Relaxed surfaces of ZrPd3 (Pm-3m)

Miller indices refer to the conventional cell with roughly a = 4.0 Å. A slab's termination, or an adsorbate's site, needn't be the most stable one. Unless it was free, the lattice is the bulk crystal's, which may come from another functional.

A (111) slab with CO added as an adsorbate (COPd12Zr4), relaxed in RPBE with the first 8 atoms held:
18
Lattice="5.7394 0 0 2.8697 4.9705 0 0 0 22.0293" pbc="T T F"
Pd 4.316 2.492 6.238
Pd 7.163 2.492 6.238
Pd 5.739 4.957 6.238
Zr 0 0 6.413
Zr 5.739 3.314 8.421
Pd 1.439 0.831 8.613
Pd 4.3 0.831 8.613
Pd 2.87 3.309 8.613
Pd 5.739 1.669 10.925
Pd 4.306 4.145 10.932
Pd 7.172 4.145 10.931
Zr 2.87 1.676 11.053
Pd 2.87 0.086 13.226
Zr 5.739 0.106 13.207
Pd 4.288 2.592 13.316
Pd 7.192 2.593 13.315
C 5.741 1.796 14.864
O 5.741 2.283 15.937

A (111) slab with CO added as an adsorbate (COPd12Zr4), relaxed in RPBE with the first 8 atoms held:
18
Lattice="5.7394 0 0 2.8697 4.9705 0 0 0 22.0293" pbc="T T F"
Pd 4.316 2.492 6.238
Pd 7.163 2.492 6.238
Pd 5.739 4.957 6.238
Zr 0 0 6.413
Zr 5.739 3.314 8.421
Pd 1.439 0.831 8.613
Pd 4.3 0.831 8.613
Pd 2.87 3.309 8.613
Pd 5.74 1.661 10.946
Pd 4.308 4.14 10.946
Pd 7.171 4.14 10.946
Zr 2.87 1.657 11.004
Zr 2.87 4.97 13.121
Pd 2.87 0.017 13.339
Pd 1.451 2.476 13.339
Pd 4.29 2.476 13.34
C 2.871 1.656 14.738
O 2.871 1.656 15.925

A (111) slab with CO added as an adsorbate (COPd12Zr4), relaxed in RPBE with the first 8 atoms held:
18
Lattice="5.7394 0 0 2.8697 4.9705 0 0 0 22.0293" pbc="T T F"
Pd 4.316 2.492 6.238
Pd 7.163 2.492 6.238
Pd 5.739 4.957 6.238
Zr 0 0 6.413
Zr 5.739 3.314 8.421
Pd 1.439 0.831 8.613
Pd 4.3 0.831 8.613
Pd 2.87 3.309 8.613
Pd 7.164 4.136 10.909
Pd 5.715 1.656 10.953
Pd 4.292 4.122 10.953
Zr 2.853 1.647 11.058
Zr 0.022 0.012 13.125
Pd 2.928 0.042 13.256
Pd 1.5 2.514 13.256
Pd 4.404 2.542 13.441
C 4.666 2.698 15.353
O 4.687 2.712 16.509
